Relaxed structures: F-43m InP(110) on P4/nmm LaSF(001)

2 cells of InP(110) on 3 of LaSF(001), with [1-10] along [100]; the film is strained by +2.9% and −3.0% in the plane and −0.5% along its normal. The learned potential PET-MAD placed the film on the substrate, for up to three pairs of terminations. DFT then relaxed up to 6 Å on each side of the interface, with the rest of the substrate held and the rest of the film rigid, and the same atoms of each slab alone.

The strained slab of F-43m InP(110) alone (22 In and 22 P atoms), relaxed in r2SCAN+rVV10:
44
Lattice="4.0386 0 0 0 12.1158 0 0 0 34.56" pbc="T T F"
P 2.01 1.067 6.704
P 2.01 7.125 6.704
In 4.03 5.839 7.392
In 4.029 11.896 7.392
In 2.01 2.386 8.902
In 2.01 8.444 8.902
P 4.029 3.924 9.021
P 4.029 9.982 9.021
P 2.008 0.925 11.042
P 2.008 6.982 11.042
In 4.027 5.434 11.1
In 4.027 11.492 11.1
In 2.004 2.383 13.139
P 4.025 3.922 13.139
In 2.004 8.441 13.139
P 4.025 9.98 13.139
P 2.005 0.893 15.21
In 4.023 5.412 15.209
P 2.005 6.951 15.21
In 4.023 11.47 15.209
In 2.004 2.383 17.28
P 4.025 3.922 17.28
In 2.004 8.441 17.28
P 4.025 9.98 17.28
P 2.005 0.893 19.351
In 4.023 5.412 19.35
P 2.005 6.951 19.351
In 4.023 11.47 19.35
In 2.004 2.383 21.421
P 4.025 3.922 21.421
In 2.004 8.441 21.421
P 4.025 9.98 21.421
P 2.01 0.925 23.515
In 4.029 5.436 23.451
P 2.01 6.983 23.515
In 4.029 11.493 23.451
P 4.036 3.929 25.534
P 4.036 9.987 25.534
In 2.017 2.398 25.64
In 2.017 8.456 25.64
In 4.032 5.834 27.159
In 4.032 11.892 27.159
P 2.014 1.058 27.839
P 2.014 7.115 27.839
